Relaxed structures: amorphous Ta75Mg25 oxide

A learned potential made each cell by melting and quenching, and DFT then relaxed it at 0 K.

A cell of the glass, with its volume free (Mg8O68Ta24), relaxed in r2SCAN+rVV10:
100
Lattice="10.8517 0 0 0 10.8517 0 0 0 10.8517" pbc="T T T"
O 4.348 7.614 0.094
O 10.022 7.951 0.108
Mg 6.205 6.697 0.327
O 6.27 10.625 0.528
O 10.267 5.037 0.63
O 1.909 2.064 0.797
Ta 0.469 6.623 0.791
O 1.654 8.494 0.776
Ta 3.407 8.992 0.825
O 4.88 1.894 0.882
Mg 10.776 9.762 0.887
O 2.317 5.899 1.044
Ta 9.024 3.645 1.118
O 7.478 5.077 1.11
O 4.362 4.216 1.27
O 7.586 2.295 1.608
O 7.007 7.623 1.827
Ta 6.244 1.148 1.945
O 9.166 9.609 2.008
O 0.774 0.096 2.2
O 10.224 2.695 2.348
Ta 3.208 5.027 2.533
O 0.25 6.941 2.542
Ta 1.187 1.79 2.621
O 4.087 8.982 2.594
O 5.158 6.104 2.771
O 1.833 3.859 2.89
Ta 7.243 5.807 2.886
Ta 7.897 8.896 3.018
O 8.607 4.29 3.099
O 6.765 10.518 3.251
O 8.612 6.907 3.517
O 5.48 1.821 3.586
O 2.817 6.558 3.693
O 2.665 1.425 3.811
Ta 4.441 7.632 3.943
Mg 10.371 6.554 4.302
Ta 9.641 3.16 4.393
O 3.783 4.103 4.398
O 6.315 7.889 4.395
O 0.264 1.989 4.53
O 6.65 4.883 4.507
O 8.166 1.691 4.607
O 10.806 4.65 4.65
O 8.64 9.021 4.82
Ta 6.465 1.07 5.019
Mg 1.839 4.362 5.111
O 3.822 8.659 5.414
Ta 5.235 4.365 5.531
O 4.521 6.247 5.636
Ta 2.535 1.205 5.687
O 1.478 10.448 5.672
O 4.296 0.691 5.868
O 6.509 10.228 5.953
O 6.065 2.606 6.114
O 8.748 3.764 6.057
Ta 7.378 8.485 6.138
O 10.005 6.661 6.254
O 2.246 2.939 6.421
O 1.423 7.999 6.569
O 7.452 6.506 6.707
O 2.095 5.743 6.941
Ta 3.339 7.369 6.872
Mg 4.726 9.92 6.979
Ta 9.01 5.216 7.22
O 5.656 8.034 7.223
O 5.414 4.597 7.428
Ta 1.23 9.889 7.461
O 10.554 0.208 7.622
O 8.361 8.957 7.629
O 10.763 4.746 7.843
Ta 0.473 6.761 7.833
O 2.302 0.572 7.903
Mg 6.914 3.021 7.914
O 3.107 9.021 7.921
O 8.38 1.756 8.097
Mg 1.689 3.888 8.101
Ta 6.111 6.297 8.239
O 4.151 6.609 8.43
O 7.651 4.803 8.485
O 10.84 8.631 8.456
O 5.696 10.61 8.482
O 9.489 6.647 8.706
Ta 9.724 1.107 9.078
O 0.652 2.346 9.053
Ta 8.941 8.398 9.383
O 3.783 1.899 9.457
O 6.119 2.44 9.61
O 3.038 4.229 9.585
O 1.292 6.556 9.563
O 7.152 7.436 9.565
Ta 1.943 1.293 9.909
O 9.013 10.301 9.873
Ta 5.295 0.647 9.96
O 5.521 5.253 9.975
Mg 3.171 6.151 10.066
O 0.738 10.756 10.16
Ta 4.612 3.562 10.37
O 9.368 2.466 10.573
O 3.56 10.556 10.612

A cell of the glass, with its volume free (Mg8O68Ta24), relaxed in r2SCAN+rVV10:
100
Lattice="11.029 0 0 0 11.029 0 0 0 11.029" pbc="T T T"
Ta 1.685 4.545 0.021
O 6.91 2.605 0.135
O 10.131 7.965 0.078
O 3.971 1.914 0.34
O 0.829 2.888 0.429
Ta 2.453 8.997 0.353
O 0.814 6.134 0.489
Mg 9.001 9.441 0.618
O 1.627 0.243 0.701
O 3.898 10.206 0.823
Ta 9.951 6.29 0.937
O 7.575 10.909 1.159
O 5.168 4.157 1.348
Ta 5.843 9.997 1.315
O 9.693 1.503 1.383
O 10.157 4.439 1.705
O 2.484 4.547 1.8
Ta 3.033 0.916 1.873
O 1.727 8.744 2.022
O 5.124 0.461 2.43
O 9.583 9.633 2.422
Ta 10.792 2.842 2.483
O 6.22 8.624 2.462
O 9.477 7.069 2.568
O 1.45 1.953 2.679
Ta 3.999 4.393 2.899
O 4.798 6.114 2.928
O 3.839 2.383 2.966
Mg 8.777 0.301 3.06
O 2.735 10.863 3.356
O 3.887 8.625 3.7
O 9.652 1.891 3.784
Ta 10.02 8.568 3.921
O 5.758 3.446 3.988
Ta 1.986 9.125 4.009
O 7.088 0.829 4.05
Ta 5.317 1.44 4.144
Ta 5.302 7.515 4.06
O 0.749 7.683 4.121
O 0.211 3.697 4.172
O 0.373 10.092 4.4
Mg 2.02 2.603 4.604
O 3.02 4.471 4.554
O 6.67 5.953 4.798
O 9.005 9.943 4.888
O 9.272 7.339 5.345
O 6.642 8.363 5.268
O 5.144 10.738 5.293
O 3.798 1.872 5.361
O 8.415 3.89 5.441
Mg 7.177 10.316 5.37
Ta 10.032 2.77 5.532
O 4.175 6.858 5.502
Ta 6.58 4.132 5.611
O 0.672 1.694 5.883
O 2.604 9.375 5.928
Mg 10.486 10.935 5.985
Ta 7.689 6.971 6.242
O 6.18 2.284 6.342
Ta 3.181 5.535 6.437
O 9.163 1.384 6.468
O 4.783 4.317 6.472
O 1.269 5.919 6.46
Ta 4.087 10.15 6.746
O 10.633 3.833 7.069
Ta 4.254 2.512 7.186
O 6.858 5.401 7.182
O 2.646 3.524 7.27
O 7.011 10.682 7.264
O 3.63 0.673 7.637
Mg 7.618 1.523 7.69
Mg 1.002 2.552 7.657
O 9.102 5.938 7.734
O 10.575 9.973 7.673
Ta 0.013 5.619 7.817
O 7.228 7.937 7.788
O 3.526 6.226 8.063
O 4.943 9.2 8.101
O 7.883 3.319 8.608
O 0.074 7.353 8.57
Ta 6.88 9.576 8.769
O 5.107 2.602 8.871
Ta 7.724 5.048 8.999
O 1.213 1.298 9.054
Ta 10.549 9.048 9.217
O 0.822 4.676 9.251
O 7.465 0.437 9.524
O 8.575 9.047 9.528
O 5.997 5.128 9.82
Mg 4.332 6.252 9.784
O 9.731 2.164 9.946
O 1.321 9.336 9.917
O 3.433 4.494 10.323
Ta 0.313 1.151 10.588
O 8.767 5.581 10.572
O 6.091 9.332 10.594
O 10.115 10.696 10.564
Ta 5.089 3.277 10.739
Ta 8.306 1.411 10.904
O 3.457 7.554 10.933

A cell of the glass, with its volume free (Mg8O68Ta24), relaxed in r2SCAN+rVV10:
100
Lattice="10.8779 0 0 0 10.8779 0 0 0 10.8779" pbc="T T T"
O 8.281 0.48 0.033
O 10.396 9.721 0.066
O 1.957 8.649 0.169
O 0.441 4.618 0.321
O 4.535 1.183 0.375
Ta 6.426 1.354 0.412
Ta 2.344 4.806 0.371
O 2.019 0.245 0.692
O 8.608 5.479 0.726
Ta 0.038 0.456 1.142
O 4.26 8.769 1.242
O 0.043 7.026 1.264
O 3.196 6.227 1.422
Ta 3.041 1.808 1.545
O 6.606 2.744 1.534
Ta 10.197 5.189 1.779
O 5.868 6.862 1.793
Ta 2.489 9.561 1.841
Ta 6.308 8.949 1.852
O 2.344 3.725 2.024
O 6.642 10.851 2.002
O 8.08 8.392 2.107
O 9.456 0.526 2.376
O 1.137 1.702 2.382
O 0.652 9.666 2.367
O 10.157 3.452 2.58
O 4.323 2.454 2.733
Mg 7.503 6.264 2.699
Mg 10.088 8.229 2.687
O 3.209 0.177 2.855
Ta 4.298 6.913 2.904
O 2.641 8.154 3.244
O 7.311 4.438 3.293
O 0.758 5.269 3.326
O 9.363 6.231 3.3
Ta 5.909 3.339 3.49
O 4.683 5.128 3.546
O 5.294 8.597 3.514
Ta 0.96 3.263 3.621
Ta 8.136 0.591 3.754
O 6.737 1.763 4.129
O 0.138 7.748 4.408
O 6.904 6.749 4.538
O 7.745 9.881 4.485
O 2.424 3.973 4.774
Mg 2.851 0.446 4.851
O 1.145 1.778 4.948
O 3.565 6.758 4.892
O 9.293 1.349 5.034
Ta 10.421 5.815 4.953
Ta 1.901 7.87 5.111
Mg 6.03 9.264 5.202
O 5.051 3.428 5.315
O 10.552 3.848 5.274
O 1.768 9.748 5.359
Ta 3.861 4.858 5.508
O 4.765 10.767 5.549
O 1.117 6.197 5.999
O 9.163 6.457 6.156
Ta 10.566 1.922 6.327
Ta 7.188 6.495 6.29
O 7.563 4.441 6.533
O 5.344 5.775 6.671
O 6.517 8.207 6.741
O 0.014 0.125 6.923
O 2.779 0.57 6.969
O 6.424 1.738 7.008
O 2.315 8.126 7.067
Ta 4.829 0.709 7.25
O 3.118 5.066 7.415
Ta 1.486 9.928 7.444
O 9.145 2.175 7.64
O 1.001 2.617 7.77
Ta 7.379 3.146 7.821
Mg 1.497 6.326 7.935
O 4.003 2.208 8.343
O 5.185 10.272 8.413
Ta 4.692 5.458 8.533
O 7.512 6.552 8.55
Mg 6.233 8.595 8.632
O 0.495 8.723 8.63
O 8.121 9.657 8.594
O 6.067 4.254 8.731
Ta 2.261 1.829 8.883
O 10.566 6.207 8.989
O 1.877 0.002 9.104
O 4.803 7.213 9.185
O 8.7 3.987 9.261
O 6.98 2.071 9.632
Ta 8.824 5.829 9.627
Mg 9.098 2.029 9.738
O 1.928 6.441 9.957
O 3.847 4.737 10.11
Ta 0.359 7.803 10.322
Ta 8.447 9.533 10.323
O 9.193 7.708 10.357
O 10.736 1.629 10.619
O 2.401 2.746 10.623
Mg 3.567 7.562 10.667
O 6.609 9.021 10.752

A cell of the glass, with its volume free (Mg8O68Ta24), relaxed in r2SCAN+rVV10:
100
Lattice="10.8805 0 0 0 10.8805 0 0 0 10.8805" pbc="T T T"
O 4.697 1.797 0.193
Ta 1.167 3.617 0.258
O 4.031 7.666 0.326
Mg 5.653 8.925 0.282
O 2.535 4.933 0.402
O 6.957 10.373 0.639
O 10.198 8.819 0.749
Ta 8.433 3.007 0.839
Ta 3.044 0.512 0.886
O 6.598 3.352 1.014
Ta 3.917 5.959 1.197
Mg 8.254 8.015 1.255
O 4.258 10.092 1.284
O 8.317 1.282 1.52
O 1.594 10.198 1.509
Mg 2.963 8.677 1.752
Ta 5.073 2.68 1.998
O 0.777 3.598 2.049
O 3.286 1.827 2.235
O 9.04 6.557 2.244
O 2.373 6.843 2.213
O 6.409 8.724 2.289
Ta 10.702 9.757 2.349
O 4.093 4.366 2.447
Ta 7.227 10.776 2.486
O 9.165 3.494 2.566
O 8.848 9.685 2.645
O 5.757 1.135 2.74
O 10.688 0.732 2.883
O 5.085 6.598 2.928
Ta 10.759 2.507 3.42
O 6.172 3.703 3.557
O 0.194 8.472 3.65
O 2.959 8.737 3.773
Ta 9.438 6.373 4.016
O 7.974 1.208 4.063
O 0.403 5.759 4.053
Ta 1.896 6.933 4.1
Ta 6.08 8.062 4.065
O 1.562 2.366 4.292
Ta 4.957 5.006 4.264
Mg 7.931 3.24 4.388
O 7.82 7.576 4.35
O 6.772 9.991 4.367
O 3.173 5.766 4.708
O 8.497 5.089 4.949
O 9.887 2.779 5.022
O 3.557 0.488 5.094
O 4.264 3.42 5.295
O 5.954 6.179 5.307
O 4.873 8.665 5.474
Ta 2.998 9.594 5.534
Ta 2.887 2.25 5.623
O 1.209 10.371 5.589
Ta 7.663 0.373 5.726
O 9.798 7.381 5.743
O 9.274 10.2 5.657
O 1.653 7.924 5.774
Ta 10.73 9.032 5.989
O 7.125 2.435 6.147
Mg 7.783 6.734 6.286
O 1.781 3.728 6.498
O 6.022 0.035 6.69
Mg 10.479 3.424 6.694
O 7.163 8.453 6.979
O 2.982 1.533 7.412
O 10.739 5.256 7.449
O 3.523 9.295 7.403
Ta 5.601 9.249 7.484
O 8.454 0.94 7.643
O 10.785 9.044 7.826
O 0.202 2.092 8.046
Ta 7.096 2.792 8.009
O 8.914 3.581 8.1
Ta 1.72 4.844 8.06
O 2.551 6.414 8.081
O 7.951 6.203 8.216
O 6.263 4.394 8.402
O 5.164 7.285 8.527
O 5.473 1.811 8.615
O 2.961 3.689 8.989
Ta 9.494 5.403 9.007
Mg 3.266 7.987 8.994
Ta 9.716 1.475 9.054
Ta 3.618 1.87 9.125
O 5.694 9.814 9.276
Ta 6.318 6.186 9.443
O 10.056 7.123 9.617
O 0.488 4.722 9.705
O 3.184 0.155 9.814
O 7.819 2.024 9.832
Ta 10.856 8.842 9.753
O 10.285 10.736 9.783
O 1.719 8.584 10.019
Mg 6.299 0.667 10.137
O 8.614 4.725 10.54
O 7.052 7.431 10.638
O 2.06 2.056 10.695
O 10.221 2.591 10.744
O 5.212 5.357 10.8

A cell of the glass, with its volume free (Mg8O68Ta24), relaxed in r2SCAN+rVV10:
100
Lattice="10.7844 0 0 0 10.7844 0 0 0 10.7844" pbc="T T T"
O 5.525 1.668 0.022
Ta 0.85 3.679 0.01
O 10.663 5.338 0.02
O 5.505 6.953 0.24
O 2.06 10.283 0.353
Ta 3.7 6.267 0.613
O 2.312 2.464 0.704
O 8.375 6.195 0.709
O 2.265 4.917 0.834
O 10.57 2.465 1.147
O 4.754 4.629 1.137
O 0.747 8.101 1.091
Mg 6.888 4.735 1.204
O 10.093 10.384 1.227
Ta 10.097 6.762 1.354
Ta 5.424 0.327 1.457
Mg 1.173 1.014 1.45
Mg 7.167 7.638 1.515
Ta 8.756 1.672 1.66
O 7.992 3.262 1.913
O 3.412 7.358 1.994
Mg 2.463 9.159 2.033
O 7.126 0.654 2.116
Ta 3.487 3.481 2.088
O 4.497 1.943 2.254
O 9.129 8.17 2.346
O 6.15 9.09 2.391
O 4.071 10.365 2.602
O 10.641 5.588 2.69
O 6.677 5.937 2.738
O 1.183 10.453 2.901
Ta 10.309 9.664 3.149
O 1.855 3.536 3.202
O 9.514 0.785 3.309
O 4.369 4.339 3.613
Ta 4.928 8.996 3.822
O 0.458 8.15 3.952
O 2.979 8.844 4.012
O 10.144 3.051 4.206
Ta 0.557 4.559 4.2
O 5.058 7.197 4.243
Ta 5.806 5.346 4.265
O 2.036 5.823 4.56
O 6.815 3.767 4.786
Ta 1.951 7.611 4.988
O 10.169 10.191 5.142
Ta 10.118 1.386 5.152
O 10 5.816 5.208
O 1.261 1.339 5.481
O 5.754 9.407 5.487
O 8.362 1.467 5.736
O 7.135 6.34 5.706
O 4.745 5.501 6.03
O 3.64 0.033 6.116
O 5.967 1.301 6.136
O 0.862 3.992 6.111
O 3.47 7.893 6.322
Ta 7.191 2.842 6.351
Mg 5.476 7.397 6.371
Ta 8.803 6.16 6.565
O 1.081 7.983 6.649
Ta 2.637 1.51 6.722
O 3.328 3.278 6.824
O 8.666 4.075 6.915
O 9.065 8.036 6.947
Mg 10.484 9.346 6.924
Ta 5.297 10.64 7.069
O 10.252 1.913 7.273
O 5.895 3.728 7.512
Ta 4.066 4.819 7.626
Ta 10.728 3.865 7.719
O 2.51 5.918 7.959
Ta 2.606 7.843 8.036
O 10.19 5.627 8.055
O 6.418 9.2 8.061
O 9.083 10.226 8.229
O 2.077 0.926 8.305
O 7.457 1.943 8.311
O 4.945 6.909 8.28
O 4.768 1.115 8.421
O 3.915 9.366 8.414
O 7.873 6.585 8.539
Ta 8.276 8.428 8.809
O 1.184 8.973 8.827
Ta 9.24 1.284 8.955
O 1.412 3.651 8.982
Ta 5.929 2.843 9.38
O 4.386 4.044 9.385
O 9.806 3.209 9.469
Mg 3.338 0.14 9.642
Ta 5.281 8.324 9.625
Mg 8.776 5.169 9.744
O 0.025 0.574 9.809
O 3.206 7.523 10.008
O 7.109 4.048 10.127
O 9.708 8.218 10.057
O 7.117 8.633 10.346
Ta 0.366 9.584 10.49
O 8.354 1.22 10.627
O 4.826 9.923 10.754

A cell of the glass, with its volume free (Mg8O68Ta24), relaxed in r2SCAN+rVV10:
100
Lattice="10.9535 0 0 0 10.9535 0 0 0 10.9535" pbc="T T T"
O 9.803 7.121 0.178
O 9.565 4.456 0.333
O 4.184 9.493 0.438
O 7.404 5.869 0.522
O 10.529 0.674 0.593
O 2.379 0.588 0.734
O 6.475 3.119 1.052
O 6.6 8.66 1.077
O 0.834 9.065 1.315
O 3.192 6.07 1.416
O 6.095 0.456 1.484
Ta 8.983 6.047 1.545
Ta 4.097 10.951 1.586
O 2.843 2.962 1.679
Mg 6.297 4.774 1.87
Mg 0.875 0.207 2.009
O 5.565 6.363 2.607
O 10.581 5.799 2.716
O 8.225 7.413 2.685
O 8.058 1.775 2.872
O 8.075 4.651 2.925
O 2.844 10.122 2.886
Ta 6.291 8.068 2.991
O 4.486 1.358 3.06
O 4.633 4.203 3.114
Mg 1.408 8.518 3.07
O 5.404 9.91 3.162
Ta 3.717 5.943 3.397
Ta 6.509 0.868 3.45
O 1.67 1.802 3.611
Ta 3.372 2.81 3.679
O 2.241 4.449 3.745
O 1.914 6.785 3.708
O 4.242 7.889 3.7
O 0.049 10.909 3.896
O 10.616 8.36 4.02
Ta 8.107 3.284 4.238
O 10.685 3.594 4.322
Ta 0.6 5.361 4.254
O 6.366 2.525 4.471
Mg 8.808 7.67 4.623
Ta 3.845 9.525 4.603
O 6.879 8.026 4.705
O 7.556 10.874 4.708
Ta 0.187 1.693 4.859
O 1.988 9.378 5.075
O 9.183 1.924 5.216
O 4.813 0.058 5.298
O 4.033 5.775 5.293
Ta 0.034 9.49 5.436
O 3.585 2.638 5.532
O 10.034 6.145 5.476
O 7.796 4.205 5.899
O 9.211 9.046 6.107
O 10.484 0.256 6.238
O 1.498 5.507 6.172
O 1.261 1.955 6.346
Ta 8.436 0.391 6.421
O 4.222 8.803 6.413
O 0.737 8.144 6.928
Ta 3.53 5.183 7.023
O 7.558 1.898 7.128
O 6.897 10.144 7.101
Ta 10.868 6.415 7.152
Ta 5.068 10.471 7.213
Ta 2.933 1.757 7.316
O 5.396 4.676 7.449
O 2.9 10.71 7.445
O 4.837 1.377 7.578
Ta 7.042 3.698 7.667
Mg 2.555 8.605 7.651
O 2.832 3.647 7.816
Mg 8.516 8.854 8.019
O 9.461 7.088 8.195
O 9.017 10.776 8.175
O 3.145 6.526 8.272
O 0.101 4.949 8.393
O 8.344 4.566 8.729
O 4.9 9.775 9.062
O 2.395 1.499 9.182
O 9.843 2.107 9.196
O 6.388 2.779 9.258
O 7.193 8.099 9.295
O 1.832 9.031 9.528
Ta 10.268 3.849 9.716
Mg 8.252 6.431 9.699
Mg 3.003 10.604 9.776
O 10.027 9.429 9.932
Ta 9.533 0.377 10.042
O 3.551 4.195 10.298
O 4.785 6.945 10.332
O 1.342 6.569 10.4
Ta 5.743 8.534 10.394
Ta 3.135 5.997 10.526
O 7.767 0.556 10.555
O 0.937 3.338 10.562
Ta 0.438 8.322 10.651
O 4.428 1.351 10.832
Ta 6.301 1.798 10.851
Ta 2.616 2.558 10.881
